Relaxed structures from a DFT study of these cases:
- Ta in place of one Al atom in the top plane of the Al(111) surface
- Ta in place of one Al atom 2.4 Å below the Al(111) surface
- Ta in place of one Al atom 4.7 Å below the Al(111) surface

They can include metastable forms, forms that only their symmetry keeps from distorting, and reference structures, such as a clean host or a free molecule. Many lattices were held, and may come from another functional. Learned potentials proposed many of the starting structures, and made any amorphous part.

A slab (41 Al and 1 Ta atoms), relaxed in rev-vdW-DF2 with the first 14 atoms held:
42
Lattice="7.553 0 0 -3.7765 6.5411 0 0 0 25.2" pbc="T T F"
Al 4.316 0.623 5.5
Al -0.54 1.557 5.5
Al 2.158 2.492 5.5
Al 4.856 3.426 5.5
Al 0 4.361 5.5
Al 2.697 5.295 5.5
Al -2.158 6.23 5.5
Al 5.935 0.311 7.831
Al 1.079 1.246 7.831
Al 3.776 2.18 7.831
Al -1.079 3.115 7.831
Al 1.618 4.049 7.831
Al 4.316 4.984 7.831
Al -0.54 5.918 7.831
Al 0 0 10.134
Al 2.697 0.936 10.135
Al 5.394 1.868 10.135
Al 0.543 2.802 10.128
Al 3.238 3.737 10.135
Al -1.621 4.67 10.127
Al 1.078 5.61 10.128
Al 4.335 0.622 12.492
Al -0.557 1.576 12.508
Al 2.148 2.476 12.492
Al 4.848 3.443 12.492
Al 0 4.361 12.47
Al 2.69 5.27 12.508
Al -2.132 6.236 12.507
Al 5.941 0.311 14.833
Al 1.076 1.239 14.832
Al -1.112 3.146 14.843
Al 1.608 4.005 14.843
Al 4.312 4.989 14.832
Al -0.496 5.931 14.843
Al 3.777 2.18 14.865
Ta 0 -0.001 17.003
Al 2.653 0.917 17.235
Al 5.432 1.838 17.235
Al 0.523 2.779 17.232
Al 3.245 3.784 17.235
Al -1.63 4.699 17.232
Al 1.108 5.603 17.234

A slab (41 Al and 1 Ta atoms), relaxed in rev-vdW-DF2 with the first 14 atoms held:
42
Lattice="7.553 0 0 -3.7765 6.5411 0 0 0 25.2" pbc="T T F"
Al 4.316 0.623 5.5
Al -0.54 1.557 5.5
Al 2.158 2.492 5.5
Al 4.856 3.426 5.5
Al 0 4.361 5.5
Al 2.697 5.295 5.5
Al -2.158 6.23 5.5
Al 5.935 0.311 7.831
Al 1.079 1.246 7.831
Al 3.776 2.18 7.831
Al -1.079 3.115 7.831
Al 1.618 4.049 7.831
Al 4.316 4.984 7.831
Al -0.54 5.918 7.831
Al 2.691 0.938 10.109
Al 5.395 1.871 10.096
Al -1.615 4.678 10.109
Al 3.777 6.537 10.107
Al 0.537 2.797 10.155
Al 3.244 3.74 10.154
Al 1.07 5.617 10.157
Al 4.266 0.693 12.454
Al -0.574 1.491 12.453
Al 2.108 2.497 12.532
Al 4.93 3.441 12.451
Al 0.019 4.406 12.531
Al 2.72 5.265 12.53
Al -2.16 6.237 12.517
Al 5.924 0.3 14.804
Al 3.763 2.208 14.803
Al -1.059 3.127 14.799
Al 1.07 1.263 14.874
Ta 1.617 4.059 14.866
Al 4.311 4.985 14.874
Al -0.53 5.93 14.874
Al 5.394 1.882 17.163
Al -0.013 0.042 17.288
Al 2.727 0.94 17.284
Al 0.549 2.846 17.278
Al 3.202 3.744 17.279
Al -1.642 4.661 17.286
Al 1.097 5.593 17.281

A slab (41 Al and 1 Ta atoms), relaxed in rev-vdW-DF2 with the first 14 atoms held:
42
Lattice="7.553 0 0 -3.7765 6.5411 0 0 0 25.2" pbc="T T F"
Al 4.316 0.623 5.5
Al -0.54 1.557 5.5
Al 2.158 2.492 5.5
Al 4.856 3.426 5.5
Al 0 4.361 5.5
Al 2.697 5.295 5.5
Al -2.158 6.23 5.5
Al 5.935 0.311 7.831
Al 1.079 1.246 7.831
Al 3.776 2.18 7.831
Al -1.079 3.115 7.831
Al 1.618 4.049 7.831
Al 4.316 4.984 7.831
Al -0.54 5.918 7.831
Al 2.722 0.952 10.134
Al 5.397 1.84 10.134
Al 0.538 2.804 10.135
Al 3.212 3.784 10.082
Al -1.65 4.629 10.083
Al 1.049 5.621 10.134
Al -3.726 6.539 10.082
Ta 4.313 0.624 12.47
Al -0.553 1.553 12.508
Al 2.165 2.489 12.508
Al 4.861 3.417 12.461
Al -0.002 4.373 12.508
Al 2.683 5.296 12.459
Al -2.157 6.243 12.461
Al 5.887 0.283 14.781
Al 1.008 1.242 14.831
Al 3.817 2.16 14.782
Al -1.057 3.181 14.829
Al 1.651 3.997 14.831
Al 4.31 4.985 14.779
Al -0.55 5.972 14.781
Al 2.685 0.931 17.198
Al 5.381 1.882 17.196
Al 0.532 2.807 17.187
Al 3.242 3.726 17.2
Al -1.625 4.699 17.199
Al 1.071 5.614 17.194
Al 3.74 6.538 17.197
